Relaxed structures from a DFT study of the etch step (*Si)3Si• + CH2F2(g) → (*Si)3SiF + CH2F(g) (the dangling bond taking F from CH2F2) on Si(111), with one H on each top Si atom

They can include metastable forms, forms that only their symmetry keeps from distorting, and reference structures, such as a clean host or a free molecule. Many lattices were held, and may come from another functional. Learned potentials proposed many of the starting structures, and made any amorphous part.

A slab (1 C, 2 F, 19 H and 54 Si atoms, net moment 1 μB), relaxed in r2SCAN+rVV10 with the first 27 atoms held:
76
Lattice="11.531 0 0 -5.7655 9.9861 0 0 0 25" pbc="T T F"
H 1.922 1.11 6
H 5.765 1.11 6
H 9.609 1.11 6
H 0 4.438 6
H 3.844 4.438 6
H 7.687 4.438 6
H -1.922 7.767 6
H 1.922 7.767 6
H 5.766 7.767 6
Si 1.922 1.11 7.496
Si 5.765 1.11 7.496
Si 9.609 1.11 7.496
Si 0 4.438 7.496
Si 3.844 4.438 7.496
Si 7.687 4.438 7.496
Si -1.922 7.767 7.496
Si 1.922 7.767 7.496
Si 5.766 7.767 7.496
Si 0 0 8.28
Si 3.844 0 8.28
Si 7.687 0 8.28
Si -1.922 3.329 8.28
Si 1.922 3.329 8.28
Si 5.766 3.329 8.28
Si -3.844 6.657 8.28
Si 0 6.657 8.28
Si 3.844 6.657 8.28
Si 0 0 10.628
Si 7.689 0 10.628
Si -1.92 3.328 10.628
Si 1.923 3.33 10.633
Si 5.765 3.329 10.632
Si -3.84 6.658 10.624
Si -0.002 6.658 10.624
Si 3.844 6.655 10.632
Si -1.922 9.982 10.625
Si 0.002 2.218 11.417
Si 3.844 2.213 11.413
Si 7.69 2.219 11.413
Si -1.92 5.548 11.411
Si 1.918 5.55 11.416
Si 5.772 5.55 11.413
Si -3.843 8.875 11.409
Si 0.001 8.875 11.41
Si 3.845 8.875 11.415
Si 0.001 2.22 13.77
Si 3.845 2.214 13.771
Si 7.693 2.219 13.764
Si -1.919 5.544 13.761
Si 1.915 5.549 13.773
Si 5.775 5.55 13.766
Si -3.843 8.874 13.758
Si 0.002 8.871 13.76
Si 3.846 8.874 13.765
Si 3.847 4.442 14.445
Si 1.921 1.103 14.525
Si 5.773 1.104 14.518
Si 9.612 1.106 14.528
Si -0.002 4.437 14.537
Si 7.692 4.436 14.529
Si -1.921 7.764 14.52
Si 1.924 7.768 14.529
Si 5.768 7.768 14.529
H 1.916 1.084 16.02
H 5.78 1.097 16.016
H 9.61 1.107 16.023
H -0.018 4.441 16.03
H 7.696 4.435 16.024
H -1.922 7.768 16.016
H 1.92 7.776 16.024
H 5.773 7.773 16.024
H 3.874 2.384 17.139
F 2.363 3.653 17.488
C 3.553 3.116 17.886
F 4.474 4.118 17.942
H 3.427 2.698 18.888

A slab (1 C, 2 F, 19 H and 54 Si atoms, net moment 1 μB), relaxed in r2SCAN+rVV10 with the first 27 atoms held:
76
Lattice="11.531 0 0 -5.7655 9.9861 0 0 0 25" pbc="T T F"
H 1.922 1.11 6
H 5.765 1.11 6
H 9.609 1.11 6
H 0 4.438 6
H 3.844 4.438 6
H 7.687 4.438 6
H -1.922 7.767 6
H 1.922 7.767 6
H 5.766 7.767 6
Si 1.922 1.11 7.496
Si 5.765 1.11 7.496
Si 9.609 1.11 7.496
Si 0 4.438 7.496
Si 3.844 4.438 7.496
Si 7.687 4.438 7.496
Si -1.922 7.767 7.496
Si 1.922 7.767 7.496
Si 5.766 7.767 7.496
Si 0 0 8.28
Si 3.844 0 8.28
Si 7.687 0 8.28
Si -1.922 3.329 8.28
Si 1.922 3.329 8.28
Si 5.766 3.329 8.28
Si -3.844 6.657 8.28
Si 0 6.657 8.28
Si 3.844 6.657 8.28
Si -0.001 0.001 10.627
Si 7.688 0 10.628
Si -1.921 3.33 10.627
Si 1.925 3.328 10.633
Si 5.763 3.328 10.633
Si -3.842 6.658 10.625
Si -0.002 6.657 10.624
Si 3.844 6.656 10.632
Si -1.922 9.985 10.626
Si 0.001 2.22 11.411
Si 3.844 2.213 11.425
Si 7.689 2.22 11.412
Si -1.921 5.549 11.413
Si 1.919 5.549 11.414
Si 5.77 5.549 11.414
Si -3.843 8.876 11.407
Si 0 8.875 11.407
Si 3.844 8.876 11.414
Si -0.002 2.22 13.76
Si 3.846 2.213 13.787
Si 7.691 2.22 13.761
Si -1.921 5.548 13.764
Si 1.92 5.55 13.77
Si 5.77 5.548 13.77
Si -3.846 8.874 13.756
Si 0.003 8.875 13.755
Si 3.844 8.877 13.765
Si 1.913 1.104 14.522
Si 5.778 1.103 14.525
Si 9.611 1.11 14.525
Si 0.001 4.437 14.528
Si 3.844 4.441 14.464
Si 7.692 4.437 14.529
Si -1.92 7.77 14.517
Si 1.923 7.769 14.526
Si 5.766 7.768 14.526
H 1.879 1.083 16.017
H 5.814 1.082 16.017
H 9.611 1.112 16.021
H -0.004 4.433 16.023
H 7.697 4.434 16.024
H -1.921 7.778 16.015
H 1.917 7.776 16.021
H 5.771 7.772 16.021
H 3.873 0.502 17.538
F 3.843 2.505 17.471
C 3.952 1.363 18.209
F 5.181 1.355 18.792
H 3.189 1.381 18.992

A slab (1 C, 2 F, 19 H and 54 Si atoms, net moment 1 μB), relaxed in r2SCAN+rVV10 with the first 27 atoms held:
76
Lattice="11.531 0 0 -5.7655 9.9861 0 0 0 25" pbc="T T F"
H 1.922 1.11 6
H 5.765 1.11 6
H 9.609 1.11 6
H 0 4.438 6
H 3.844 4.438 6
H 7.687 4.438 6
H -1.922 7.767 6
H 1.922 7.767 6
H 5.766 7.767 6
Si 1.922 1.11 7.496
Si 5.765 1.11 7.496
Si 9.609 1.11 7.496
Si 0 4.438 7.496
Si 3.844 4.438 7.496
Si 7.687 4.438 7.496
Si -1.922 7.767 7.496
Si 1.922 7.767 7.496
Si 5.766 7.767 7.496
Si 0 0 8.28
Si 3.844 0 8.28
Si 7.687 0 8.28
Si -1.922 3.329 8.28
Si 1.922 3.329 8.28
Si 5.766 3.329 8.28
Si -3.844 6.657 8.28
Si 0 6.657 8.28
Si 3.844 6.657 8.28
Si 0 0 10.628
Si 3.843 0.002 10.629
Si 7.688 0.001 10.628
Si -1.922 3.328 10.629
Si 1.922 3.326 10.628
Si 5.768 3.328 10.63
Si -3.843 6.659 10.628
Si -0.002 6.658 10.623
Si 3.846 6.659 10.628
Si 0.001 2.218 11.415
Si 3.846 2.222 11.419
Si 7.689 2.219 11.42
Si -1.921 5.547 11.411
Si 1.922 5.548 11.4
Si 5.766 5.547 11.414
Si -3.843 8.878 11.416
Si 0.001 8.875 11.407
Si 3.845 8.878 11.415
Si 1.913 5.554 13.747
Si 0.002 2.218 13.766
Si 3.849 2.215 13.776
Si 7.69 2.221 13.773
Si -1.921 5.548 13.759
Si 5.777 5.551 13.768
Si -3.842 8.877 13.766
Si 0.001 8.874 13.753
Si 3.846 8.877 13.765
Si 1.923 1.109 14.531
Si 5.773 1.099 14.526
Si 9.612 1.109 14.529
Si 0 4.439 14.521
Si 7.697 4.439 14.535
Si 3.838 4.45 14.498
Si -1.917 7.766 14.521
Si 1.922 7.769 14.519
Si 5.768 7.77 14.53
H 1.921 1.104 16.026
H 5.777 1.056 16.017
H 9.618 1.106 16.024
H 0.004 4.446 16.016
H 7.719 4.458 16.026
H -1.911 7.768 16.016
H 1.913 7.764 16.014
H 5.769 7.771 16.024
F 3.795 4.492 16.119
F 5.979 3.186 17.613
H 4.718 1.713 18.269
C 4.916 2.775 18.327
H 4.171 3.538 18.501

A slab (1 C, 2 F, 19 H and 54 Si atoms, net moment 1 μB), relaxed in r2SCAN+rVV10 with the first 27 atoms held:
76
Lattice="11.531 0 0 -5.7655 9.9861 0 0 0 25" pbc="T T F"
H 1.922 1.11 6
H 5.765 1.11 6
H 9.609 1.11 6
H 0 4.438 6
H 3.844 4.438 6
H 7.687 4.438 6
H -1.922 7.767 6
H 1.922 7.767 6
H 5.766 7.767 6
Si 1.922 1.11 7.496
Si 5.765 1.11 7.496
Si 9.609 1.11 7.496
Si 0 4.438 7.496
Si 3.844 4.438 7.496
Si 7.687 4.438 7.496
Si -1.922 7.767 7.496
Si 1.922 7.767 7.496
Si 5.766 7.767 7.496
Si 0 0 8.28
Si 3.844 0 8.28
Si 7.687 0 8.28
Si -1.922 3.329 8.28
Si 1.922 3.329 8.28
Si 5.766 3.329 8.28
Si -3.844 6.657 8.28
Si 0 6.657 8.28
Si 3.844 6.657 8.28
Si 0 0 10.627
Si 3.844 0.003 10.631
Si 7.688 0 10.628
Si -1.921 3.329 10.627
Si 1.922 3.327 10.629
Si 5.766 3.326 10.629
Si -3.839 6.658 10.625
Si -0.001 6.659 10.627
Si 3.844 6.66 10.627
Si 0 2.218 11.413
Si 3.844 2.223 11.427
Si 7.69 2.218 11.413
Si -1.92 5.547 11.416
Si 1.924 5.547 11.407
Si 5.768 5.548 11.401
Si -3.843 8.875 11.41
Si 0 8.877 11.414
Si 3.845 8.877 11.415
Si 5.778 5.556 13.749
Si -0.001 2.215 13.761
Si 3.838 2.215 13.788
Si 7.689 2.218 13.762
Si -1.919 5.547 13.767
Si 1.914 5.553 13.758
Si -3.844 8.874 13.758
Si -0.001 8.875 13.763
Si 3.845 8.876 13.765
Si 1.911 1.099 14.531
Si 5.771 1.105 14.527
Si 9.61 1.109 14.526
Si 0.001 4.432 14.527
Si 7.69 4.437 14.523
Si 3.85 4.455 14.497
Si -1.923 7.767 14.526
Si 1.922 7.769 14.526
Si 5.768 7.769 14.525
H 1.886 1.074 16.022
H 5.794 1.088 16.022
H 9.61 1.111 16.021
H 0.004 4.434 16.021
H 7.683 4.439 16.018
H -1.924 7.771 16.021
H 1.919 7.766 16.02
H 5.774 7.762 16.019
F 3.875 4.521 16.12
H 4.315 2.332 17.594
C 3.288 2.337 17.934
H 2.717 3.226 18.168
F 2.904 1.226 18.583

A slab (1 C, 2 F, 19 H and 54 Si atoms, net moment 1 μB), relaxed in r2SCAN+rVV10 with the first 27 atoms held:
76
Lattice="11.531 0 0 -5.7655 9.9861 0 0 0 25" pbc="T T F"
H 1.922 1.11 6
H 5.765 1.11 6
H 9.609 1.11 6
H 0 4.438 6
H 3.844 4.438 6
H 7.687 4.438 6
H -1.922 7.767 6
H 1.922 7.767 6
H 5.766 7.767 6
Si 1.922 1.11 7.496
Si 5.765 1.11 7.496
Si 9.609 1.11 7.496
Si 0 4.438 7.496
Si 3.844 4.438 7.496
Si 7.687 4.438 7.496
Si -1.922 7.767 7.496
Si 1.922 7.767 7.496
Si 5.766 7.767 7.496
Si 0 0 8.28
Si 3.844 0 8.28
Si 7.687 0 8.28
Si -1.922 3.329 8.28
Si 1.922 3.329 8.28
Si 5.766 3.329 8.28
Si -3.844 6.657 8.28
Si 0 6.657 8.28
Si 3.844 6.657 8.28
Si -1.922 3.328 10.628
Si 1.923 3.329 10.631
Si 5.766 3.329 10.631
Si -3.841 6.659 10.626
Si -0.004 6.659 10.626
Si 3.843 6.656 10.632
Si -5.764 9.985 10.626
Si -1.922 9.982 10.626
Si 1.922 9.985 10.628
Si 0.001 2.217 11.41
Si 3.844 2.214 11.411
Si 7.689 2.217 11.414
Si -1.922 5.547 11.412
Si 1.918 5.55 11.414
Si 5.77 5.55 11.413
Si -3.843 8.876 11.415
Si 0 8.876 11.412
Si 3.846 8.877 11.412
Si 0 2.214 13.759
Si 3.845 2.208 13.768
Si 7.689 2.217 13.764
Si -1.923 5.549 13.762
Si 1.913 5.554 13.774
Si 5.775 5.552 13.771
Si -3.841 8.873 13.767
Si 0.001 8.874 13.761
Si 3.848 8.876 13.76
Si 3.846 4.436 14.441
Si 1.919 1.106 14.527
Si 5.771 1.105 14.527
Si 9.611 1.107 14.524
Si -0.007 4.431 14.522
Si 7.693 4.434 14.528
Si -1.918 7.765 14.53
Si 1.926 7.776 14.527
Si 5.767 7.77 14.532
H 1.917 1.109 16.022
H 5.771 1.101 16.022
H 9.615 1.107 16.019
H -0.023 4.416 16.016
H 7.698 4.435 16.023
H -1.916 7.763 16.024
H 1.931 7.798 16.019
H 5.765 7.773 16.027
H 2.167 5.208 17.045
C 1.963 5.645 18.029
F 0.771 6.304 17.977
F 2.938 6.551 18.314
H 1.92 4.908 18.836

A slab (1 C, 2 F, 19 H and 54 Si atoms, net moment 1 μB), relaxed in r2SCAN+rVV10 with the first 27 atoms held:
76
Lattice="11.531 0 0 -5.7655 9.9861 0 0 0 25" pbc="T T F"
H 1.922 1.11 6
H 5.765 1.11 6
H 9.609 1.11 6
H 0 4.438 6
H 3.844 4.438 6
H 7.687 4.438 6
H -1.922 7.767 6
H 1.922 7.767 6
H 5.766 7.767 6
Si 1.922 1.11 7.496
Si 5.765 1.11 7.496
Si 9.609 1.11 7.496
Si 0 4.438 7.496
Si 3.844 4.438 7.496
Si 7.687 4.438 7.496
Si -1.922 7.767 7.496
Si 1.922 7.767 7.496
Si 5.766 7.767 7.496
Si 0 0 8.28
Si 3.844 0 8.28
Si 7.687 0 8.28
Si -1.922 3.329 8.28
Si 1.922 3.329 8.28
Si 5.766 3.329 8.28
Si -3.844 6.657 8.28
Si 0 6.657 8.28
Si 3.844 6.657 8.28
Si -0.001 0 10.628
Si -1.921 3.328 10.628
Si 1.923 3.33 10.632
Si 5.765 3.329 10.632
Si -3.84 6.659 10.625
Si -0.001 6.658 10.625
Si 3.843 6.656 10.633
Si -1.921 9.982 10.623
Si 1.923 9.985 10.628
Si 0.001 2.218 11.415
Si 3.844 2.212 11.41
Si 7.689 2.218 11.413
Si -1.92 5.547 11.411
Si 1.918 5.55 11.418
Si 5.771 5.55 11.413
Si -3.843 8.877 11.409
Si 0 8.876 11.41
Si 3.845 8.875 11.418
Si 0.002 2.217 13.765
Si 3.845 2.206 13.764
Si 7.689 2.213 13.763
Si -1.917 5.547 13.761
Si 5.77 5.548 13.77
Si 1.917 5.552 13.777
Si -3.842 8.876 13.757
Si 0.003 8.873 13.759
Si 3.842 8.874 13.77
Si 3.843 4.429 14.442
Si 1.921 1.105 14.528
Si 5.769 1.103 14.527
Si 9.612 1.108 14.528
Si -0.001 4.434 14.531
Si 7.694 4.433 14.518
Si -1.921 7.767 14.52
Si 1.921 7.769 14.538
Si 5.769 7.77 14.526
H 1.921 1.099 16.023
H 5.771 1.101 16.021
H 9.61 1.112 16.023
H -0.01 4.434 16.026
H 7.701 4.432 16.016
H -1.923 7.767 16.016
H 1.903 7.787 16.03
H 5.789 7.785 16.021
H 5.542 5.367 17.104
F 3.766 6.228 17.445
C 4.789 5.446 17.895
F 4.291 4.206 18.151
H 5.171 5.873 18.826

A slab (1 C, 2 F, 19 H and 54 Si atoms, net moment 1 μB), relaxed in r2SCAN+rVV10 with the first 27 atoms held:
76
Lattice="11.531 0 0 -5.7655 9.9861 0 0 0 25" pbc="T T F"
H 1.922 1.11 6
H 5.765 1.11 6
H 9.609 1.11 6
H 0 4.438 6
H 3.844 4.438 6
H 7.687 4.438 6
H -1.922 7.767 6
H 1.922 7.767 6
H 5.766 7.767 6
Si 1.922 1.11 7.496
Si 5.765 1.11 7.496
Si 9.609 1.11 7.496
Si 0 4.438 7.496
Si 3.844 4.438 7.496
Si 7.687 4.438 7.496
Si -1.922 7.767 7.496
Si 1.922 7.767 7.496
Si 5.766 7.767 7.496
Si 0 0 8.28
Si 3.844 0 8.28
Si 7.687 0 8.28
Si -1.922 3.329 8.28
Si 1.922 3.329 8.28
Si 5.766 3.329 8.28
Si -3.844 6.657 8.28
Si 0 6.657 8.28
Si 3.844 6.657 8.28
Si -0.001 0 10.627
Si 7.688 -0.001 10.628
Si 1.924 3.328 10.632
Si 5.764 3.33 10.633
Si 9.609 3.327 10.628
Si -3.843 6.659 10.626
Si -0.001 6.658 10.622
Si 3.846 6.655 10.632
Si -1.922 9.984 10.624
Si 0.001 2.218 11.414
Si 3.845 2.214 11.417
Si 7.687 2.218 11.415
Si -1.921 5.548 11.405
Si 1.919 5.549 11.41
Si 5.771 5.55 11.423
Si -3.843 8.877 11.409
Si 0 8.874 11.406
Si 3.844 8.876 11.414
Si 0.002 2.217 13.764
Si 3.847 2.212 13.775
Si 7.687 2.215 13.767
Si -1.92 5.548 13.753
Si 1.918 5.549 13.765
Si 5.767 5.551 13.784
Si -3.844 8.876 13.758
Si 0.002 8.873 13.754
Si 3.846 8.875 13.764
Si 1.922 1.106 14.528
Si 5.769 1.099 14.529
Si 9.611 1.108 14.524
Si -0.002 4.437 14.522
Si 3.838 4.436 14.46
Si 7.695 4.436 14.521
Si -1.921 7.766 14.515
Si 1.923 7.768 14.524
Si 5.768 7.774 14.533
H 1.915 1.097 16.023
H 5.777 1.066 16.021
H 9.612 1.108 16.02
H -0.011 4.44 16.018
H 7.738 4.438 16.016
H -1.919 7.764 16.011
H 1.919 7.771 16.019
H 5.775 7.801 16.026
F 5.438 3.324 17.447
F 5.372 5.527 17.552
C 5.79 4.404 18.199
H 6.88 4.433 18.281
H 5.274 4.343 19.161

A slab (1 C, 2 F, 19 H and 54 Si atoms, net moment 1 μB), relaxed in r2SCAN+rVV10 with the first 27 atoms held:
76
Lattice="11.531 0 0 -5.7655 9.9861 0 0 0 25" pbc="T T F"
H 1.922 1.11 6
H 5.765 1.11 6
H 9.609 1.11 6
H 0 4.438 6
H 3.844 4.438 6
H 7.687 4.438 6
H -1.922 7.767 6
H 1.922 7.767 6
H 5.766 7.767 6
Si 1.922 1.11 7.496
Si 5.765 1.11 7.496
Si 9.609 1.11 7.496
Si 0 4.438 7.496
Si 3.844 4.438 7.496
Si 7.687 4.438 7.496
Si -1.922 7.767 7.496
Si 1.922 7.767 7.496
Si 5.766 7.767 7.496
Si 0 0 8.28
Si 3.844 0 8.28
Si 7.687 0 8.28
Si -1.922 3.329 8.28
Si 1.922 3.329 8.28
Si 5.766 3.329 8.28
Si -3.844 6.657 8.28
Si 0 6.657 8.28
Si 3.844 6.657 8.28
Si -0.001 0 10.628
Si 3.844 0 10.621
Si 7.689 0 10.628
Si -1.921 3.329 10.628
Si 1.923 3.33 10.632
Si 5.765 3.33 10.632
Si -3.842 6.658 10.625
Si -0.001 6.658 10.624
Si 3.844 6.654 10.634
Si 0.001 2.219 11.415
Si 3.844 2.215 11.413
Si 7.689 2.219 11.414
Si -1.921 5.548 11.411
Si 1.919 5.55 11.42
Si 5.77 5.55 11.419
Si -3.842 8.878 11.404
Si -0.001 8.877 11.404
Si 3.845 8.874 11.418
Si -0.002 8.878 13.749
Si 0.002 2.219 13.766
Si 3.845 2.214 13.768
Si 7.688 2.218 13.765
Si -1.919 5.547 13.761
Si 1.92 5.548 13.779
Si 5.77 5.546 13.778
Si -3.841 8.879 13.75
Si 3.843 8.873 13.772
Si 1.922 1.106 14.525
Si 5.768 1.105 14.524
Si 9.611 1.108 14.525
Si -0.001 4.436 14.532
Si 3.845 4.433 14.467
Si 7.694 4.436 14.529
Si -1.921 7.768 14.516
Si 1.913 7.771 14.525
Si 5.775 7.77 14.521
H 1.919 1.095 16.02
H 5.772 1.094 16.019
H 9.611 1.108 16.022
H -0.011 4.434 16.026
H 7.703 4.434 16.024
H -1.922 7.774 16.012
H 1.868 7.797 16.017
H 5.814 7.793 16.016
F 3.79 6.346 17.376
H 3.791 8.346 17.504
C 3.739 7.466 18.154
F 2.546 7.472 18.807
H 4.545 7.415 18.89
